Relaxed structures: Fm-3m SrCl2(111) on F-43m InAs(110)

5 cells of SrCl2(111) on 4 of InAs(110), with [1-21] along [1-10]; the film is strained by +1.0% and −1.1% in the plane and +0.2% along its normal. The learned potential PET-MAD placed the film on the substrate, for up to three pairs of terminations. DFT then relaxed up to 6 Å on each side of the interface, with the rest of the substrate held and the rest of the film rigid, and the same atoms of each slab alone.

The interface (44 As, 50 Cl, 44 In and 25 Sr atoms), relaxed in r2SCAN+rVV10:
163
Lattice="-8.6093 0 0 -4.3047 -12.1754 0 0 0 56" pbc="T T F"
As -10.756 -10.453 6.912
As -6.452 -10.453 6.912
As -6.452 -4.366 6.912
As -2.147 -4.366 6.912
In -8.607 -11.742 7.644
In -4.302 -11.742 7.644
In -8.607 -5.654 7.644
In -4.302 -5.654 7.644
In -10.752 -9.142 9.223
In -6.447 -9.142 9.223
In -6.447 -3.054 9.223
In -2.143 -3.054 9.223
As -8.6 -7.621 9.346
As -4.296 -7.621 9.346
As -8.6 -1.533 9.346
As -4.296 -1.533 9.346
As -10.758 -10.622 11.439
As -6.453 -10.622 11.439
As -6.453 -4.535 11.439
As -2.148 -4.535 11.439
In -8.606 -12.154 11.498
In -4.301 -12.154 11.498
In -8.606 -6.067 11.498
In -4.301 -6.067 11.498
In -10.762 -9.132 13.615
In -6.457 -9.132 13.615
As -8.609 -7.61 13.615
As -4.305 -7.61 13.615
In -6.457 -3.044 13.615
In -2.152 -3.044 13.615
As -8.609 -1.522 13.615
As -4.305 -1.522 13.615
As -10.762 -10.653 15.767
As -6.457 -10.653 15.767
In -8.609 -6.088 15.767
In -4.305 -6.088 15.767
As -6.457 -4.566 15.767
As -2.152 -4.566 15.767
In -4.305 0 15.767
In 0 0 15.767
In -10.762 -9.132 17.919
In -6.457 -9.132 17.919
As -8.609 -7.61 17.919
As -4.305 -7.61 17.919
In -6.457 -3.044 17.919
In -2.152 -3.044 17.919
As -8.609 -1.522 17.919
As -4.305 -1.522 17.919
As -10.762 -10.653 20.072
As -6.457 -10.653 20.072
In -8.609 -6.088 20.072
In -4.305 -6.088 20.072
As -6.457 -4.566 20.072
As -2.152 -4.566 20.072
In -4.305 0 20.072
In 0 0 20.072
In -10.762 -9.132 22.224
In -6.457 -9.132 22.224
As -8.609 -7.61 22.224
As -4.305 -7.61 22.224
In -6.457 -3.044 22.224
In -2.152 -3.044 22.224
As -8.609 -1.522 22.224
As -4.305 -1.522 22.224
In -4.309 -12.13 24.317
In -4.307 -6.03 24.298
In -8.604 -12.171 24.367
As -10.751 -10.627 24.418
As -6.467 -10.617 24.41
In -8.618 -6.082 24.358
As -6.473 -4.536 24.407
As -2.147 -4.535 24.403
As -4.3 -7.576 26.397
As -8.627 -1.543 26.411
As -8.634 -7.62 26.512
As -4.293 -1.558 26.517
In -10.806 -9.129 26.627
In -6.439 -9.086 26.595
In -2.143 -3.09 26.639
In -6.468 -3.034 26.607
In -4.317 -11.918 28.272
In -8.644 -11.823 28.288
In -4.3 -5.836 28.334
In -8.588 -5.743 28.32
As -6.456 -10.502 28.811
As -10.804 -10.492 28.909
As -6.42 -4.385 28.865
As -2.157 -4.404 28.937
Cl -4.346 -7.812 30.012
Cl -8.497 -1.586 30.216
Cl -8.444 -7.223 30.694
Cl -4.165 -0.28 31.129
Sr -7.162 -9.656 31.83
Sr -2.231 -2.322 31.758
Sr -11.248 -11.987 31.93
Sr -2.551 -6.922 31.985
Sr -6.788 -4.996 31.998
Cl -4.044 -4.502 32.039
Cl -5.418 -11.807 32.816
Cl -9.981 -9.516 32.815
Cl -9.489 -4.644 32.901
Cl -5.563 -7.478 33.01
Cl -6.42 -2.327 33.025
Cl -2.747 -2.235 34.735
Cl -7.141 -9.68 34.898
Cl -2.688 -7.104 34.912
Cl -11.318 -11.94 34.971
Cl -6.971 -4.832 35.044
Sr -5.595 -12.032 35.919
Sr -9.9 -9.597 35.919
Sr -5.595 -7.162 35.919
Sr -9.9 -4.727 35.919
Sr -5.595 -2.292 35.919
Cl -8.457 -12.033 36.928
Cl -4.152 -9.597 36.928
Cl -8.457 -7.162 36.928
Cl -4.152 -4.727 36.928
Cl -8.457 -2.292 36.928
Cl -5.604 -12.033 38.938
Cl -9.909 -9.598 38.938
Cl -5.604 -7.162 38.938
Cl -9.909 -4.727 38.938
Cl -5.604 -2.292 38.938
Sr -8.465 -12.032 39.947
Sr -4.16 -9.597 39.947
Sr -8.465 -7.162 39.947
Sr -4.16 -4.727 39.947
Sr -8.465 -2.292 39.947
Cl -11.327 -12.033 40.956
Cl -7.022 -9.597 40.956
Cl -2.717 -7.162 40.956
Cl -7.022 -4.727 40.956
Cl -2.717 -2.292 40.956
Cl -8.474 -12.033 42.966
Cl -4.169 -9.598 42.966
Cl -8.474 -7.162 42.966
Cl -4.169 -4.727 42.966
Cl -8.474 -2.292 42.966
Sr -11.335 -12.032 43.975
Sr -7.03 -9.597 43.975
Sr -2.725 -7.162 43.975
Sr -7.03 -4.727 43.975
Sr -2.725 -2.292 43.975
Cl -5.594 -12.033 44.977
Cl -9.899 -9.598 44.977
Cl -5.594 -7.163 44.977
Cl -9.899 -4.728 44.977
Cl -5.594 -2.292 44.977
Cl -11.367 -12.033 46.974
Cl -7.062 -9.598 46.974
Cl -2.758 -7.163 46.974
Cl -7.062 -4.728 46.974
Cl -2.758 -2.293 46.974
Sr -5.623 -12.035 47.974
Sr -9.927 -9.6 47.974
Sr -5.623 -7.165 47.974
Sr -9.927 -4.73 47.974
Sr -5.623 -2.295 47.974
Cl -8.493 -12.03 49.08
Cl -4.189 -9.595 49.08
Cl -8.493 -7.16 49.08
Cl -4.189 -4.725 49.08
Cl -8.493 -2.289 49.08

The strained slab of Fm-3m SrCl2(111) alone (50 Cl and 25 Sr atoms), relaxed in r2SCAN+rVV10:
75
Lattice="-8.6093 0 0 -4.3047 -12.1754 0 0 0 32" pbc="T T F"
Cl -8.434 -12.032 6.872
Cl -4.131 -9.596 6.873
Cl -8.438 -7.162 6.868
Cl -4.132 -4.726 6.868
Cl -8.438 -2.291 6.867
Sr -11.317 -12.031 7.976
Sr -7.013 -9.596 7.976
Sr -2.71 -7.161 7.973
Sr -7.015 -4.727 7.974
Sr -2.708 -2.291 7.973
Cl -5.567 -12.031 8.975
Cl -9.869 -9.597 8.976
Cl -5.567 -7.161 8.975
Cl -9.871 -4.727 8.975
Cl -5.568 -2.29 8.974
Cl -11.344 -12.03 10.97
Cl -7.04 -9.596 10.97
Cl -2.736 -7.16 10.968
Cl -7.041 -4.725 10.97
Cl -2.736 -2.29 10.968
Sr -5.603 -12.031 11.971
Sr -9.908 -9.596 11.971
Sr -5.603 -7.16 11.971
Sr -9.908 -4.725 11.971
Sr -5.603 -2.29 11.971
Cl -8.465 -12.031 12.98
Cl -4.16 -9.596 12.98
Cl -8.465 -7.161 12.98
Cl -4.16 -4.726 12.98
Cl -8.465 -2.291 12.98
Cl -5.612 -12.031 14.99
Cl -9.917 -9.596 14.99
Cl -5.612 -7.161 14.99
Cl -9.917 -4.726 14.99
Cl -5.612 -2.291 14.99
Sr -8.473 -12.031 15.999
Sr -4.168 -9.596 15.999
Sr -8.473 -7.16 15.999
Sr -4.168 -4.725 15.999
Sr -8.473 -2.29 15.999
Cl -11.334 -12.031 17.008
Cl -7.03 -9.596 17.008
Cl -2.725 -7.161 17.008
Cl -7.03 -4.726 17.008
Cl -2.725 -2.291 17.008
Cl -8.482 -12.031 19.018
Cl -4.177 -9.596 19.018
Cl -8.482 -7.161 19.018
Cl -4.177 -4.726 19.018
Cl -8.482 -2.291 19.018
Sr -11.342 -12.031 20.027
Sr -7.038 -9.596 20.027
Sr -2.733 -7.16 20.027
Sr -7.038 -4.725 20.027
Sr -2.733 -2.29 20.027
Cl -5.602 -12.031 21.029
Cl -9.907 -9.596 21.029
Cl -5.602 -7.161 21.029
Cl -9.907 -4.726 21.029
Cl -5.602 -2.291 21.029
Cl -11.375 -12.032 23.026
Cl -7.07 -9.597 23.026
Cl -2.765 -7.162 23.026
Cl -7.07 -4.727 23.026
Cl -2.765 -2.292 23.026
Sr -5.63 -12.034 24.027
Sr -9.935 -9.598 24.027
Sr -5.63 -7.163 24.027
Sr -9.935 -4.728 24.027
Sr -5.63 -2.293 24.027
Cl -8.501 -12.028 25.133
Cl -4.196 -9.593 25.133
Cl -8.501 -7.158 25.133
Cl -4.196 -4.723 25.133
Cl -8.501 -2.288 25.133
